Relaxed structures from a DFT study of these cases:
- an O vacancy with added N near the interface of amorphous SiO2 on amorphous InGaZnO4
- an O vacancy near the interface of amorphous SiO2 on amorphous InGaZnO4

They can include metastable forms and reference structures, such as a clean host or a free molecule. Learned potentials proposed many of the starting structures, and made any amorphous part.

A periodic cell (Ga20In20NO149Si35Zn20, net moment 1 μB), relaxed in r2SCAN:
245
Lattice="11 0 0 0 11 0 0 0 26.3236" pbc="T T T"
O 4.744 10.376 0.013
O 7.613 10.08 0.112
Si 9.291 10.136 0.102
O 1.424 7.514 0.444
O 9.784 0.59 0.469
O 6.7 1.94 0.462
Zn 0.427 5.783 0.523
Zn 8.832 2.173 0.616
O 4.62 3.782 0.595
Ga 6.248 0.193 0.745
O 2.127 2.527 0.761
O 2.082 10.445 0.846
In 5.373 5.857 0.924
O 9.536 6.029 0.95
O 9.93 9.079 1.196
N 6.516 7.626 1.267
In 8.593 7.545 1.898
Ga 0.779 8.691 1.897
Zn 3.012 3.884 1.982
In 1.939 1.002 2.239
O 9.07 3.308 2.168
O 1.076 4.787 2.175
O 6.176 10.771 2.53
Zn 5.756 8.797 2.61
O 4.312 5.387 2.715
Ga 10.729 3.643 2.846
O 2.419 8.194 2.853
O 10.733 7.449 3.07
O 5.991 2.812 3.234
O 0.452 2.027 3.292
O 0.725 10.19 3.251
O 3.49 10.935 3.331
Zn 7.862 2.567 3.424
O 3.155 2.575 3.484
Zn 3.673 6.986 3.681
O 8.05 8.553 3.722
Ga 5.568 4.504 3.805
Zn 0.838 6.01 3.807
Zn 7.605 10.398 3.901
In 5.052 1.103 4.007
O 7.032 5.626 3.985
Ga 2.394 9.652 3.972
O 8.622 0.979 4.226
O 5.132 8.169 4.339
O 10.44 4.56 4.505
In 10.713 0.637 4.662
In 9.911 8.262 4.792
O 2.404 6.177 4.957
Zn 6.852 7.357 5.023
Ga 2.619 2.228 5.21
O 6.302 10.892 5.322
In 8.488 4.933 5.374
O 1.674 0.696 5.546
O 4.799 4.595 5.485
O 7.346 3.194 5.617
O 2.654 9.092 5.69
O 9.975 10.031 5.787
O 4.297 1.833 5.946
O 8.653 6.942 5.912
Zn 5.09 9.36 5.958
O 0.206 7.235 6.133
In 7.971 1.244 6.33
O 10.14 1.938 6.319
Zn 10.962 3.721 6.295
Ga 3.192 5.029 6.279
O 1.952 3.59 6.353
Ga 1.96 7.57 6.463
Ga 5.715 3.547 6.753
O 6.275 7.996 6.98
O 9.549 4.805 7.311
In 2.125 10.554 7.258
O 3.051 6.439 7.439
Ga 9.999 6.717 7.477
O 6.226 1.886 7.602
O 4.314 10.165 7.567
Ga 4.624 0.984 7.714
O 6.66 4.944 7.706
Zn 9.982 9.971 7.715
O 7.972 10.739 7.899
O 4.115 3.961 7.952
Ga 7.498 8.914 7.998
O 1.657 8.71 8.21
Zn 10.51 1.768 8.291
Zn 5.664 6.591 8.341
O 9.225 8.246 8.289
O 0.377 0.063 8.425
O 2.865 1.295 8.357
O 8.649 2.255 8.46
Ga 2.517 3.102 8.479
Ga 8.033 4.022 8.602
O 0.681 3.314 8.812
O 0.348 6.267 8.776
Ga 7.087 1.255 9.288
In 2.293 7.014 9.385
O 4.407 7.603 9.479
Ga 10.798 4.752 9.617
O 5.217 0.642 9.666
O 6.861 8.914 9.733
In 4.811 9.579 9.773
O 6.775 3.15 9.904
Zn 5.031 4.051 9.867
O 8.959 4.95 9.924
Zn 0.973 9.65 9.927
O 3.29 3.098 10.299
O 6.169 5.872 10.481
O 3.317 5.672 10.643
O 2.894 10.119 10.72
O 10.343 10.307 10.751
O 7.796 0.596 10.905
In 3.181 1.136 10.872
In 8.445 9.459 10.956
O 1.372 8.06 11.106
Ga 7.886 5.807 11.215
O 0.512 4.984 11.315
Ga 4.716 6.695 11.324
O 9.785 2.515 11.372
Zn 2.35 4.266 11.523
Ga 10.583 0.885 11.728
O 8.903 7.283 11.664
In 7.757 2.626 11.768
O 1.289 1.578 11.87
O 4.756 8.461 12.047
O 5.729 2.494 12.344
In 0.186 6.885 12.358
Zn 10.552 3.836 12.582
O 7.643 4.605 12.594
In 2.696 8.951 12.718
O 7.585 9.416 12.873
O 3.602 1.085 12.986
O 4.549 5.668 13.083
O 9.923 0.036 13.299
O 2.186 6.86 13.399
Si 5.095 1.49 13.493
O 2.408 4.149 13.458
Ga 5.747 9.152 13.534
O 5.92 0.095 13.609
Zn 7.907 0.191 13.615
O 10.232 5.496 13.635
Zn 8.512 7.832 13.599
O 10.405 8.388 13.639
O 1.358 10.188 13.745
In 1.877 1.976 13.916
In 5.969 4.207 13.868
Si 3.092 5.592 13.899
O 8.2 2.065 13.97
O 10.838 2.654 14.093
Si 10.815 9.892 14.088
O 6.598 7.693 14.407
O 4.06 9.207 14.5
O 5.089 2.507 14.731
Si 9.448 2.518 14.931
Si 9.747 5.424 15.175
O 8.633 6.62 15.39
O 9.067 3.997 15.488
O 6.355 5.236 15.541
O 3.397 5.622 15.488
Si 6.973 6.68 15.631
O 10.296 10.021 15.632
O 2.142 1.976 15.891
O 0.011 5.651 16.134
Si 4.033 9.674 16.074
O 9.698 1.529 16.178
O 5.346 10.598 16.253
O 2.711 10.48 16.509
O 7.859 10.752 16.477
Si 9.464 10.991 16.621
Si 3.562 5.09 17.016
Si 2.449 0.988 17.1
O 4.377 3.717 17.054
O 6.636 7.347 17.058
O 4.223 8.437 17.079
Si 6.473 0.174 17.24
O 6.281 1.775 17.391
O 2.062 4.91 17.626
Si 0.547 5.474 17.639
Si 4.931 2.509 17.947
Si 5.239 7.471 17.882
O 3.755 1.398 17.989
O 4.418 6.09 17.969
O 1.22 0.974 18.148
O 9.922 10.732 18.137
O 0.53 6.963 18.28
O 10.553 4.509 18.484
O 6.405 10.516 18.717
Si 10.899 0.696 19.008
O 10.028 2.035 19.276
O 5.71 8.058 19.324
O 5.315 3.065 19.425
O 2.56 8.07 19.604
Si 1.111 7.351 19.725
Si 10.297 3.544 19.761
Si 5.821 9.589 19.901
O 4.289 9.937 20.317
O 0.293 0.004 20.402
O 3.081 3.983 20.413
O 0.12 8.373 20.491
O 1.29 5.994 20.573
O 0.617 3.478 20.68
Si 4.659 3.825 20.678
O 9.069 4.086 20.692
O 5.222 5.335 20.876
Si 3.289 8.796 20.866
Si 1.737 4.539 21.091
O 6.68 9.774 21.247
Si 0.57 9.707 21.311
O 4.021 7.639 21.744
O 2.134 9.545 21.712
O 4.904 2.987 22.038
Si 4.984 6.385 22.087
Si 8.775 3.954 22.282
O 6.455 6.936 22.418
O 7.478 3.038 22.543
O 1.9 4.665 22.683
O 10.766 9.843 22.681
Si 6.702 10.349 22.786
O 6.024 0.818 22.882
O 8.87 8.04 22.872
Si 6.054 2.417 23.018
O 10.109 3.387 22.996
O 8.516 5.406 23.019
O 8.28 10.599 23.109
Si 7.82 6.88 23.24
O 4.332 5.554 23.344
Si 9.399 9.486 23.422
O 6.041 9.325 23.819
Si 2.864 5.08 23.901
O 5.727 2.866 24.544
Si 10.53 3.417 24.567
O 2.265 6.403 24.637
O 0.705 2.346 24.835
O 2.906 3.747 24.84
O 7.541 6.919 24.843
O 9.708 9.472 25.001
O 10.871 4.915 25.133
O 2.79 9.129 25.083
O 2.949 0.953 25.153
O 9.096 3.156 25.32
Si 2.207 2.392 25.464
In 8.673 5.259 25.612
Si 2.663 7.601 25.672
In 6.126 8.492 25.659
Si 3.127 10.503 25.925
Si 5.916 3.234 26.112
O 4.19 7.246 26.15
O 6.844 4.572 26.304

A periodic cell (Ga20In20NO149Si35Zn20, net moment 1 μB), relaxed in r2SCAN:
245
Lattice="11 0 0 0 11 0 0 0 26.3236" pbc="T T T"
Si 9.334 10.049 0.1
O 6.71 4.591 0.195
O 7.644 9.953 0.195
O 9.857 0.506 0.37
O 6.985 1.914 0.38
O 3.936 7.121 0.355
O 1.285 7.618 0.441
Zn 9.002 2.135 0.511
Zn 0.422 5.735 0.541
O 4.601 3.008 0.622
Ga 6.35 0.26 0.749
O 1.978 2.57 0.727
O 2.351 10.531 0.818
O 9.498 5.945 0.933
N 5.071 7.892 0.876
O 9.98 9.045 1.218
In 6.147 6.108 1.641
Zn 3.226 3.762 1.81
In 8.815 7.498 2.015
Ga 0.796 8.653 1.988
O 9.143 3.166 2.14
In 1.954 1.002 2.195
O 1.032 4.796 2.19
Zn 4.612 9.185 2.468
O 6.069 10.739 2.453
O 4.397 5.255 2.608
Ga 10.764 3.586 2.848
O 2.48 8.273 2.884
O 10.759 7.425 3.134
O 0.738 10.248 3.102
O 6.051 2.67 3.207
Zn 7.913 2.363 3.322
O 3.563 10.715 3.296
O 0.541 2.021 3.403
O 3.215 2.435 3.405
Zn 3.611 6.844 3.643
O 6.925 5.506 3.739
O 8.102 8.517 3.697
Ga 5.482 4.285 3.815
Zn 0.763 5.892 3.901
Zn 7.38 10.259 3.85
In 5.012 1.045 3.994
Ga 2.243 9.738 4.125
O 8.568 0.777 4.229
O 5.078 8.087 4.182
O 10.346 4.475 4.494
In 10.663 0.567 4.65
O 2.384 6.079 4.933
Zn 6.747 7.339 4.863
In 9.845 8.144 4.908
Ga 2.55 2.157 5.131
In 8.392 4.854 5.311
O 6.15 10.784 5.292
O 1.774 0.492 5.371
O 4.753 4.545 5.468
O 7.247 3.147 5.62
O 2.661 8.944 5.71
O 8.447 6.847 5.767
O 10.62 9.792 5.77
O 4.251 1.831 5.89
Zn 4.957 9.224 5.924
O 0.139 6.937 6.114
O 1.854 3.497 6.244
In 7.911 1.214 6.344
O 10.098 1.813 6.302
Zn 10.861 3.606 6.315
Ga 3.126 4.928 6.287
Ga 1.864 7.471 6.497
Ga 5.626 3.483 6.769
O 6.17 7.912 6.943
In 1.99 10.434 7.238
O 9.427 4.73 7.268
O 2.971 6.334 7.446
O 8.193 10.457 7.425
Ga 4.489 0.92 7.621
O 6.12 1.782 7.612
Ga 10.026 6.527 7.571
Zn 10.047 9.774 7.649
O 4.234 10.098 7.566
O 6.557 4.888 7.7
O 3.979 3.856 7.895
Ga 7.486 8.812 7.857
O 2.736 1.215 8.194
O 9.184 8.053 8.195
O 1.533 8.567 8.161
Zn 10.34 1.613 8.333
O 8.475 2.194 8.445
Zn 5.669 6.585 8.384
Ga 2.381 2.979 8.451
O 0.315 10.956 8.46
Ga 7.959 4.006 8.589
O 0.544 3.199 8.742
O 0.363 6.087 8.819
Ga 6.794 1.451 9.411
In 2.281 6.936 9.401
O 4.341 7.607 9.491
O 6.847 9.088 9.581
O 5.017 0.686 9.698
Ga 10.776 4.597 9.702
In 4.75 9.59 9.727
Zn 4.825 4.081 9.831
O 6.613 3.281 9.924
O 8.941 4.886 9.916
Zn 0.922 9.638 9.986
O 3.112 3.014 10.244
O 6.288 6.113 10.432
O 3.49 5.534 10.582
O 2.83 10.1 10.742
O 7.665 0.697 10.849
In 8.346 9.642 10.902
O 10.304 10.328 10.854
In 3.148 1.105 10.977
O 1.379 7.989 11.08
Ga 7.932 5.84 11.212
O 0.542 4.95 11.344
Ga 4.778 6.72 11.322
O 9.77 2.524 11.409
Zn 2.374 4.25 11.542
O 8.971 7.295 11.657
Ga 10.574 0.898 11.822
In 7.733 2.656 11.803
O 1.274 1.59 11.967
O 4.76 8.497 12.035
In 0.136 6.909 12.347
O 5.705 2.523 12.353
Zn 10.556 3.841 12.626
O 7.624 4.64 12.581
In 2.692 8.932 12.724
O 7.579 9.479 12.83
O 3.603 1.115 13.061
O 4.578 5.723 13.078
O 9.922 0.066 13.409
O 2.194 6.867 13.386
Si 5.108 1.544 13.537
O 2.467 4.169 13.471
Zn 8.511 7.898 13.543
Ga 5.754 9.204 13.515
O 5.936 0.142 13.631
O 10.239 5.513 13.647
Zn 7.911 0.212 13.745
O 10.405 8.4 13.699
O 1.368 10.168 13.759
In 5.971 4.223 13.898
Si 3.125 5.628 13.897
In 1.899 2.032 13.992
O 8.217 2.119 14.012
O 10.858 2.698 14.144
Si 10.831 9.898 14.146
O 6.633 7.764 14.398
O 4.073 9.235 14.5
O 5.105 2.537 14.787
Si 9.464 2.573 14.975
Si 9.765 5.48 15.192
O 8.654 6.671 15.401
O 9.095 4.053 15.538
O 6.364 5.308 15.538
O 3.435 5.663 15.486
Si 7.001 6.744 15.62
O 10.367 10.055 15.712
O 2.094 2.04 15.976
O 0.044 5.73 16.132
Si 4.054 9.733 16.062
O 9.73 1.586 16.221
O 5.362 10.669 16.224
O 7.89 10.819 16.412
O 2.735 10.542 16.505
Si 9.497 0.046 16.646
Si 3.603 5.147 17.017
O 6.666 7.419 17.046
Si 2.457 1.026 17.146
O 4.411 3.774 17.093
O 4.258 8.517 17.092
Si 6.503 0.236 17.193
O 6.31 1.828 17.403
O 2.103 4.97 17.626
Si 0.598 5.554 17.628
Si 5.275 7.539 17.874
O 3.777 1.442 18.014
Si 4.956 2.551 17.966
O 4.449 6.161 17.965
O 1.252 0.948 18.227
O 9.885 10.825 18.19
O 0.612 7.042 18.275
O 10.6 4.605 18.485
O 6.466 10.545 18.651
Si 10.896 0.761 19.059
O 10.084 2.141 19.312
O 5.752 8.112 19.325
O 5.337 3.09 19.457
O 2.637 8.197 19.579
Si 1.21 7.436 19.709
Si 10.341 3.66 19.77
Si 5.906 9.651 19.862
O 4.4 10.024 20.348
O 0.228 0.073 20.477
O 3.104 3.973 20.493
O 0.203 8.435 20.488
O 1.442 6.095 20.569
O 0.635 3.62 20.721
Si 4.691 3.858 20.709
O 9.106 4.241 20.677
O 5.207 5.392 20.869
Si 3.359 8.901 20.855
Si 1.793 4.633 21.137
O 6.837 9.888 21.155
Si 0.621 9.766 21.326
O 4.047 7.721 21.742
O 2.202 9.672 21.682
O 4.977 3.066 22.09
Si 4.997 6.455 22.069
Si 8.814 4.045 22.258
O 6.482 6.984 22.377
O 7.566 3.065 22.465
O 1.945 4.807 22.735
O 10.863 9.792 22.735
Si 6.825 10.438 22.694
O 6.136 0.888 22.868
O 8.886 8.045 22.858
Si 6.158 2.488 23.024
O 10.165 3.522 22.957
O 8.472 5.433 23.103
O 8.391 10.631 23.102
Si 7.805 6.929 23.255
O 4.381 5.661 23.366
Si 9.461 9.467 23.418
O 6.118 9.367 23.65
Si 2.933 5.174 23.955
Si 10.592 3.554 24.52
O 5.939 2.973 24.553
O 0.761 2.472 24.739
O 2.39 6.48 24.766
O 2.978 3.844 24.894
O 7.486 6.987 24.868
O 2.943 1.032 25.048
O 9.699 9.36 25.004
O 10.898 5.037 25.107
O 3.018 9.126 25.157
O 9.157 3.236 25.278
Si 2.235 2.469 25.442
In 6.16 8.681 25.513
In 8.55 5.237 25.609
Si 2.62 7.684 25.821
Si 3.283 10.633 25.84
O 4.918 10.614 26.097
Si 5.966 3.139 26.18

A periodic cell (Ga20In20NO149Si35Zn20, charge +1), relaxed in r2SCAN:
245
Lattice="11 0 0 0 11 0 0 0 26.3236" pbc="T T T"
Si 9.363 10.047 0.103
O 7.69 9.852 0.224
N 5.267 7.325 0.283
O 6.932 1.785 0.389
O 9.847 0.488 0.51
Zn 8.957 2.114 0.609
O 4.825 3.473 0.572
Zn 0.41 5.753 0.563
O 1.34 7.57 0.558
Ga 6.352 0.097 0.73
O 2.13 2.549 0.735
O 3.977 7.822 0.838
O 9.458 5.952 0.876
O 2.682 10.534 0.962
In 5.517 5.43 1.085
O 10.028 8.968 1.142
In 8.827 7.46 1.946
Zn 2.609 3.882 2.102
Ga 0.692 8.619 2.084
In 1.875 0.99 2.217
O 8.905 3.223 2.182
O 0.805 4.771 2.26
Zn 4.175 9.312 2.437
O 5.808 10.642 2.397
O 3.905 5.229 2.603
Ga 10.507 3.579 2.927
O 2.321 8.351 3.008
O 6.524 5.487 3.053
O 0.62 10.291 3.077
O 5.797 2.643 3.175
O 10.633 7.407 3.206
O 0.332 1.991 3.281
Zn 7.678 2.475 3.408
O 7.929 8.51 3.404
O 2.983 2.482 3.502
O 3.357 10.811 3.504
Ga 5.186 4.293 3.66
Zn 3.418 6.868 3.665
Zn 7.239 10.252 3.724
O 8.387 0.783 4.142
In 4.926 1.01 4.056
Zn 0.546 5.864 4.065
Zn 6.507 7.172 4.139
O 4.871 8.135 4.131
Ga 2.018 9.814 4.269
In 10.475 0.576 4.574
O 10.186 4.436 4.591
In 9.533 8.057 4.938
O 2.23 6.055 4.982
Ga 2.443 2.087 5.227
O 8.001 6.745 5.31
O 6.125 10.733 5.286
O 4.695 4.563 5.415
O 1.549 0.478 5.467
O 7.147 3.078 5.486
In 8.24 4.797 5.58
O 10.255 9.782 5.641
O 2.453 8.927 5.78
O 4.165 1.794 5.927
Zn 5.001 9.121 5.949
O 10.95 6.925 6.13
In 7.8 1.124 6.296
O 9.946 1.791 6.272
O 1.786 3.468 6.328
Ga 3.074 4.922 6.299
Zn 10.783 3.555 6.383
Ga 1.713 7.425 6.523
Ga 5.538 3.445 6.719
O 6.107 7.933 7.104
O 9.405 4.768 7.338
In 1.975 10.383 7.337
O 2.849 6.31 7.462
O 6.085 1.776 7.573
O 6.596 4.834 7.582
Zn 9.965 9.78 7.576
O 4.186 10.058 7.554
O 8.092 10.514 7.592
Ga 4.466 0.875 7.677
Ga 10.08 6.504 7.739
O 3.952 3.855 7.869
O 9.106 8.021 8.032
Ga 7.407 8.844 7.965
O 2.7 1.192 8.227
O 1.399 8.506 8.214
Zn 10.251 1.559 8.328
Ga 2.32 2.967 8.419
Zn 5.697 6.56 8.425
O 0.233 10.914 8.43
O 8.431 2.211 8.469
O 0.469 3.146 8.742
Ga 7.888 3.994 8.669
O 0.366 6.01 8.93
Ga 6.797 1.439 9.387
In 2.271 6.917 9.443
O 4.311 7.581 9.517
O 5.016 0.66 9.659
O 6.85 9.062 9.717
Ga 10.736 4.494 9.793
In 4.747 9.556 9.782
O 6.548 3.275 9.914
Zn 4.761 4.041 9.853
O 8.913 4.895 9.941
Zn 0.854 9.603 10.015
O 3.053 3.002 10.213
O 6.297 6.108 10.414
O 3.49 5.498 10.6
O 2.803 10.09 10.719
O 7.637 0.727 10.861
O 10.292 10.373 10.884
In 3.091 1.095 10.955
In 8.333 9.711 11.004
O 1.367 7.985 11.108
Ga 7.926 5.854 11.252
Ga 4.78 6.702 11.327
O 9.758 2.555 11.426
O 0.53 4.924 11.395
Zn 2.357 4.221 11.561
O 8.981 7.293 11.694
In 7.716 2.638 11.84
Ga 10.566 0.929 11.875
O 1.262 1.626 11.979
O 4.771 8.505 12.018
O 5.683 2.539 12.344
In 0.145 6.906 12.388
O 7.617 4.63 12.594
Zn 10.527 3.856 12.686
In 2.7 8.936 12.735
O 7.623 9.503 12.938
O 3.593 1.102 13.025
O 4.595 5.724 13.071
O 2.211 6.868 13.387
O 9.924 0.082 13.454
Si 5.093 1.533 13.51
O 2.49 4.167 13.484
Ga 5.776 9.193 13.51
O 5.937 0.145 13.598
Zn 8.543 7.893 13.584
O 10.261 5.527 13.698
O 10.435 8.419 13.734
O 1.386 10.199 13.748
Zn 7.903 0.215 13.942
In 5.958 4.205 13.914
Si 3.144 5.631 13.894
In 1.915 2.034 14.004
O 8.224 2.141 14.068
O 10.867 2.697 14.167
Si 10.859 9.921 14.173
O 6.615 7.69 14.339
O 4.1 9.215 14.487
O 5.083 2.506 14.775
Si 9.484 2.598 15.02
Si 9.789 5.509 15.245
O 8.661 6.69 15.408
O 6.402 5.267 15.55
O 3.47 5.676 15.477
O 9.136 4.077 15.593
Si 7.002 6.72 15.592
O 10.447 10.093 15.755
O 2.114 2.055 15.982
Si 4.093 9.721 16.045
O 0.054 5.793 16.188
O 5.425 10.634 16.187
O 9.775 1.623 16.269
O 7.954 10.85 16.344
O 2.786 10.556 16.457
Si 9.56 0.079 16.677
O 4.441 3.76 17.045
Si 3.636 5.135 17
O 6.664 7.432 16.995
Si 6.555 0.231 17.15
Si 2.502 1.022 17.127
O 4.264 8.514 17.09
O 6.345 1.817 17.382
O 2.141 4.951 17.61
Si 0.668 5.607 17.66
Si 5.291 7.526 17.849
Si 4.99 2.552 17.934
O 3.823 1.434 17.995
O 4.48 6.143 17.954
O 1.309 0.894 18.21
O 9.901 10.883 18.237
O 0.777 7.101 18.281
O 10.681 4.701 18.57
O 6.568 10.506 18.583
Si 10.974 0.788 19.081
O 10.246 2.208 19.333
O 5.812 8.076 19.288
O 5.35 3.135 19.413
O 2.809 8.216 19.611
Si 1.351 7.511 19.718
Si 10.46 3.717 19.828
Si 6.058 9.603 19.806
O 4.601 10.028 20.391
O 0.337 0.15 20.518
O 0.355 8.547 20.455
O 3.173 4.106 20.561
O 1.505 6.2 20.635
Si 4.76 3.912 20.685
O 9.176 4.214 20.717
O 0.717 3.737 20.835
O 5.354 5.415 20.871
Si 3.532 8.926 20.884
O 7.093 9.769 21.023
Si 1.876 4.763 21.233
Si 0.791 9.841 21.335
O 2.376 9.739 21.673
O 4.2 7.74 21.79
O 5.043 3.072 22.035
Si 5.155 6.466 22.082
Si 8.922 4.042 22.295
O 6.65 6.978 22.394
O 6.319 0.875 22.489
Si 7.046 10.438 22.508
O 7.61 3.18 22.59
O 2.053 5.002 22.835
O 9.072 8.107 22.799
O 0.076 9.822 22.77
Si 6.218 2.415 22.907
O 8.597 10.704 22.934
O 10.239 3.456 23.011
O 8.701 5.483 23.098
Si 8.012 6.981 23.215
O 4.545 5.662 23.385
Si 9.625 9.541 23.364
O 6.342 9.45 23.539
Si 3.122 5.193 24.034
O 5.861 2.583 24.477
Si 10.711 3.459 24.562
O 0.907 2.407 24.741
O 3.122 3.778 24.842
O 7.739 7.049 24.828
O 9.758 9.489 24.965
O 3.074 1 25.104
O 0.019 4.971 25.133
O 2.78 6.393 25.112
O 2.899 9.129 25.156
In 6.264 8.596 25.321
Si 2.372 2.448 25.443
O 9.325 3.135 25.361
In 8.732 5.212 25.45
Si 3.382 10.572 25.836
Si 6.091 3.035 26.009
Si 2.712 7.741 26.008
O 5.019 10.413 25.966
O 6.949 4.436 26.103

A periodic cell (Ga20In20NO149Si35Zn20, charge -1), relaxed in r2SCAN:
245
Lattice="11 0 0 0 11 0 0 0 26.3236" pbc="T T T"
O 7.608 10.076 0.094
Si 9.286 10.122 0.106
O 9.778 0.581 0.448
O 6.701 1.938 0.44
O 1.41 7.521 0.433
Zn 8.827 2.164 0.632
O 4.617 3.778 0.581
Zn 0.413 5.785 0.561
Ga 6.252 0.194 0.736
O 2.131 2.528 0.748
O 2.095 10.475 0.799
In 5.363 5.856 0.929
O 9.516 6.023 0.97
O 9.909 9.065 1.203
N 6.503 7.628 1.272
In 8.575 7.541 1.927
Ga 0.763 8.665 1.92
Zn 2.99 3.881 1.986
In 1.923 0.986 2.227
O 9.035 3.264 2.203
O 1.047 4.77 2.191
O 6.178 10.762 2.511
Zn 5.704 8.805 2.598
O 4.299 5.366 2.703
O 2.416 8.192 2.845
Ga 10.699 3.623 2.864
O 10.727 7.42 3.073
O 5.992 2.789 3.223
O 0.739 10.202 3.185
O 0.435 2.01 3.283
O 3.497 10.905 3.278
Zn 7.857 2.494 3.486
O 3.146 2.561 3.468
Zn 3.649 6.967 3.679
Ga 5.557 4.478 3.796
O 8.065 8.541 3.759
Zn 0.801 5.971 3.872
In 5.023 1.091 3.989
O 7.022 5.602 3.971
Ga 2.381 9.658 3.967
Zn 7.529 10.36 3.956
O 8.614 0.892 4.291
O 5.121 8.136 4.315
O 10.401 4.526 4.521
In 10.719 0.623 4.678
In 9.918 8.21 4.818
O 2.408 6.148 4.947
Zn 6.823 7.33 5.019
Ga 2.614 2.245 5.201
O 6.19 10.858 5.311
In 8.451 4.914 5.388
O 1.728 0.676 5.479
O 4.786 4.593 5.471
O 7.315 3.159 5.62
O 2.67 9.061 5.672
O 10.433 9.893 5.803
O 4.311 1.886 5.932
O 8.626 6.926 5.918
Zn 5.019 9.321 5.956
O 0.21 7.072 6.106
O 10.142 1.892 6.339
O 1.92 3.587 6.339
Zn 10.923 3.67 6.331
Ga 3.182 5.021 6.286
In 7.984 1.265 6.402
Ga 1.933 7.562 6.478
Ga 5.662 3.509 6.742
O 6.231 7.95 6.965
In 2.025 10.528 7.223
O 9.497 4.771 7.319
O 3.063 6.437 7.435
Ga 10.011 6.652 7.493
O 6.176 1.839 7.639
O 4.27 10.149 7.58
O 8.133 10.566 7.617
Ga 4.552 0.968 7.67
O 6.619 4.921 7.681
Zn 10.029 9.876 7.697
O 4.056 3.934 7.93
Ga 7.52 8.849 7.92
O 1.614 8.655 8.161
O 2.801 1.275 8.267
Zn 10.422 1.699 8.348
O 9.225 8.15 8.304
Ga 2.443 3.061 8.445
Zn 5.659 6.594 8.363
O 0.357 0.021 8.472
O 8.54 2.232 8.488
Ga 7.992 4.033 8.606
O 0.609 3.271 8.788
O 0.371 6.191 8.775
Ga 6.888 1.436 9.413
In 2.294 6.989 9.381
O 4.372 7.628 9.496
Ga 10.787 4.703 9.644
O 6.843 9.029 9.64
O 5.09 0.695 9.705
In 4.773 9.609 9.735
Zn 4.888 4.116 9.848
O 6.666 3.279 9.938
O 8.952 4.921 9.94
Zn 0.957 9.662 9.953
O 3.177 3.064 10.263
O 6.245 6.043 10.447
O 3.444 5.592 10.588
O 2.862 10.12 10.738
O 10.326 10.311 10.831
O 7.711 0.678 10.894
In 3.159 1.134 10.922
In 8.386 9.586 10.897
O 1.387 8.021 11.085
Ga 7.912 5.844 11.219
O 0.53 4.988 11.322
Ga 4.755 6.733 11.319
O 9.775 2.532 11.408
Zn 2.361 4.278 11.522
O 8.948 7.303 11.658
Ga 10.57 0.897 11.772
In 7.744 2.683 11.799
O 1.273 1.589 11.925
O 4.75 8.491 12.052
In 0.14 6.913 12.333
O 5.718 2.517 12.357
Zn 10.581 3.842 12.603
O 7.612 4.657 12.603
In 2.686 8.947 12.711
O 7.565 9.457 12.818
O 3.601 1.111 13.023
O 4.551 5.712 13.084
O 9.921 0.068 13.366
O 2.175 6.873 13.395
Si 5.098 1.535 13.525
O 2.428 4.17 13.458
Ga 5.746 9.197 13.523
O 5.921 0.131 13.64
Zn 7.9 0.225 13.599
O 10.232 5.508 13.638
Zn 8.502 7.888 13.555
O 10.398 8.401 13.671
O 1.36 10.178 13.756
In 5.942 4.215 13.889
Si 3.095 5.622 13.895
In 1.889 2.008 13.951
O 8.205 2.1 13.987
O 10.85 2.686 14.134
Si 10.817 9.901 14.114
O 6.625 7.756 14.409
O 4.062 9.225 14.505
O 5.075 2.525 14.778
Si 9.45 2.543 14.952
Si 9.743 5.449 15.176
O 8.638 6.645 15.402
O 9.069 4.023 15.514
O 6.34 5.292 15.536
O 3.395 5.645 15.488
Si 6.983 6.724 15.622
O 10.327 10.034 15.671
O 2.103 2.011 15.934
O 0.014 5.675 16.133
Si 4.036 9.698 16.071
O 9.692 1.548 16.2
O 5.353 10.612 16.269
O 2.718 10.513 16.508
O 7.87 10.757 16.495
Si 9.474 0.007 16.635
Si 3.567 5.119 17.014
Si 2.452 1.011 17.118
O 4.38 3.747 17.07
O 6.638 7.391 17.052
O 4.211 8.464 17.088
Si 6.483 0.192 17.245
O 6.297 1.793 17.395
O 2.069 4.942 17.632
Si 0.551 5.499 17.634
Si 4.944 2.529 17.939
Si 5.242 7.502 17.874
O 3.768 1.42 17.994
O 4.424 6.119 17.968
O 1.244 0.968 18.194
O 9.925 10.751 18.157
O 0.532 6.988 18.28
O 10.562 4.533 18.487
O 6.413 10.544 18.729
Si 10.905 0.709 19.027
O 10.04 2.056 19.281
O 5.711 8.081 19.322
O 5.334 3.08 19.421
O 2.568 8.098 19.602
Si 1.123 7.37 19.721
Si 10.307 3.565 19.761
Si 5.831 9.608 19.903
O 4.301 9.958 20.33
O 0.274 0.02 20.432
O 3.09 3.982 20.409
O 0.131 8.384 20.498
O 1.315 6.01 20.56
O 0.624 3.498 20.681
Si 4.67 3.832 20.673
O 9.079 4.103 20.695
O 5.221 5.346 20.875
Si 3.298 8.816 20.868
Si 1.752 4.553 21.084
O 6.695 9.783 21.247
Si 0.575 9.718 21.324
O 4.026 7.652 21.741
O 2.143 9.566 21.713
O 4.917 2.988 22.028
Si 4.987 6.397 22.085
Si 8.782 3.961 22.284
O 6.461 6.942 22.41
O 7.489 3.036 22.532
O 1.91 4.686 22.674
O 10.78 9.833 22.7
Si 6.715 10.35 22.789
O 6.038 0.82 22.886
O 8.875 8.039 22.867
Si 6.064 2.42 23.013
O 10.113 3.398 23.005
O 8.514 5.41 23.018
O 8.293 10.598 23.113
Si 7.821 6.883 23.241
O 4.338 5.568 23.343
Si 9.406 9.478 23.432
O 6.053 9.318 23.812
Si 2.868 5.096 23.899
O 5.734 2.881 24.531
Si 10.533 3.427 24.579
O 2.265 6.42 24.625
O 0.713 2.358 24.825
O 2.91 3.761 24.829
O 7.542 6.923 24.841
O 9.71 9.449 25.008
O 2.97 0.973 25.114
O 10.871 4.925 25.146
O 2.798 9.134 25.062
O 9.103 3.158 25.335
Si 2.217 2.401 25.455
In 8.671 5.263 25.624
Si 2.656 7.614 25.67
In 6.121 8.495 25.663
Si 3.139 10.52 25.893
Si 5.917 3.237 26.105
O 4.18 7.25 26.153
O 6.839 4.578 26.297
O 4.758 10.382 26.299
